Relaxed structures from a DFT study of the aqueous cleavage of the Zn-O bond of Zn(OH)(H2O)2-OGa(OH)2(H2O) (a cluster model of an oxide of In, Ga, Zn or Sn, such as IGZO or ITO) by H2O2 (keeping its O-O bond); 3 further explicit waters

They can include metastable forms and fragments. Learned potentials proposed many of the starting structures.

The reactants' complex (1 Ga, 17 H, 12 O and 1 Zn atoms, singlet), relaxed in B3LYP-D4 in a continuum of water:
31
pbc="F F F"
O 2.204 -1.619 -1.04
Ga 0.467 -2.032 -0.459
O -0.805 -1.384 -1.656
O 0.376 -3.834 -0.094
O 0.31 -0.905 1.041
Zn 1.102 0.922 0.968
O 0.618 2.198 2.301
O 3.007 0.288 0.571
O 0.548 1.701 -0.836
O -2.736 0.126 -0.79
O -2.18 1.454 -0.685
O -2.3 -0.714 1.893
O -1.972 2.03 1.949
O 1.945 0.457 -2.751
H 2.741 -2.397 -1.252
H -1.114 -2.051 -2.287
H -0.538 -4.128 0.035
H 3.569 0.938 0.12
H 0.87 1.899 3.187
H -0.614 -0.881 1.398
H 2.881 -0.479 -0.07
H 1.005 1.26 -1.606
H -0.424 1.568 -0.952
H -1.961 -0.43 -1.14
H -2.169 1.636 0.298
H -2.632 -0.629 0.975
H -2.26 0.227 2.174
H -2.454 2.787 2.313
H -0.991 2.173 2.156
H 2.087 -0.381 -2.24
H 1.417 0.2 -3.522

The products' complex (1 Ga, 17 H, 12 O and 1 Zn atoms, singlet), relaxed in B3LYP-D4 in a continuum of water:
31
pbc="F F F"
O 0.63 -0.165 -3.326
Ga 0.105 -1.714 -2.399
O -0.402 -3.104 -3.511
O 1.655 -2.049 -1.398
O -1.352 -1.302 -1.316
Zn 0.773 1.282 0.063
O 1.57 2.42 1.541
O 1.292 -0.552 0.7
O 1.648 1.536 -1.72
O -1.799 1.307 -1.192
O -1.122 1.727 0.029
O -1.012 -1.67 1.529
O 0.083 1.806 3.622
O -2.016 0.732 2.239
H -0.101 0.24 -3.816
H 0.282 -3.298 -4.168
H 1.74 -2.984 -1.16
H 1.514 -1.151 -0.087
H 1.048 2.234 2.385
H -1.232 -1.585 -0.389
H 0.508 -0.995 1.119
H 2.608 1.395 -1.714
H 1.258 0.872 -2.407
H -1.643 0.314 -1.225
H 0.485 1.1 4.152
H -1.5 -0.893 1.904
H -1.09 -2.385 2.177
H -0.721 1.399 3.209
H 1.512 3.377 1.389
H -1.788 1.137 1.335
H -2.935 0.969 2.433

An intermediate (1 Ga, 17 H, 12 O and 1 Zn atoms, singlet), relaxed in B3LYP-D4 in a continuum of water:
31
pbc="F F F"
O 4.106 2.182 0.007
Ga 2.337 1.739 0.25
O 1.082 2.942 -0.437
O 1.804 1.352 1.993
O 1.983 0.207 -0.819
Zn 0.072 -0.428 -0.865
O -0.456 1.355 -1.907
O 0.658 -2.3 0.138
O -0.775 -1.585 -2.332
O -0.933 0.033 0.812
O -0.17 -0.46 1.957
O -3.023 -1.608 0.79
O -1.242 2.713 1.122
O -1.758 -3.448 -0.706
H 4.419 2.801 0.684
H 1.485 3.731 -0.83
H -0.446 2.991 0.621
H 2.541 1.015 2.524
H -1.392 1.589 -1.803
H -0.061 -2.946 -0.026
H 0.485 -1.94 1.038
H -1.426 -1.123 -2.885
H -1.248 -2.351 -1.904
H -2.256 -0.963 0.842
H 0.571 0.213 2.028
H -3.227 -1.841 1.708
H -2.333 -2.884 -0.118
H 2.581 -0.527 -0.608
H -1.192 1.725 1.055
H -2.245 -4.266 -0.883
H 0.058 2.08 -1.447

An intermediate (1 Ga, 17 H, 12 O and 1 Zn atoms, singlet), relaxed in B3LYP-D4 in a continuum of water:
31
pbc="F F F"
O 1.918 -1.917 -0.613
Ga 0.071 -2.226 -0.534
O -0.689 -1.814 -2.183
O -0.406 -3.946 -0.07
O -0.472 -0.937 0.736
Zn 0.397 0.868 0.994
O 0.417 1.966 2.583
O 2.335 -0.013 1.157
O 0.615 1.609 -0.905
O -2.749 0.643 0.239
O -1.866 1.667 0.757
O -1.614 0.643 -2.15
O -2.052 1.884 3.376
O 2.441 0.168 -2.257
H 2.441 -2.729 -0.694
H -1.337 -2.479 -2.458
H -0.089 -4.18 0.814
H 3.051 0.577 0.875
H 1.142 1.706 3.169
H -1.424 -0.737 0.64
H 2.343 -0.783 0.519
H 1.347 1.146 -1.399
H -0.204 1.389 -1.418
H -2.473 0.652 -0.723
H -2.152 1.744 1.716
H -1.994 0.921 -2.997
H -1.305 -0.309 -2.258
H -2.335 2.751 3.701
H -1.051 1.954 3.23
H 2.335 -0.658 -1.717
H 3.361 0.441 -2.127

A reactant or product on its own (6 H, 5 O and 1 Zn atoms, singlet), relaxed in B3LYP-D4 in a continuum of water:
12
pbc="F F F"
O 0.089 -1.579 1.678
O -0.479 -0.226 1.661
Zn -0.039 0.621 -0.049
O 0.505 2.374 -0.496
O 1.133 -0.987 -0.722
O -1.647 0.279 -1.355
H 0.717 -1.533 2.419
H 1.061 2.749 0.201
H 1.042 -1.543 0.088
H 2.08 -0.797 -0.819
H -2.264 -0.417 -1.075
H -2.198 1.059 -1.531
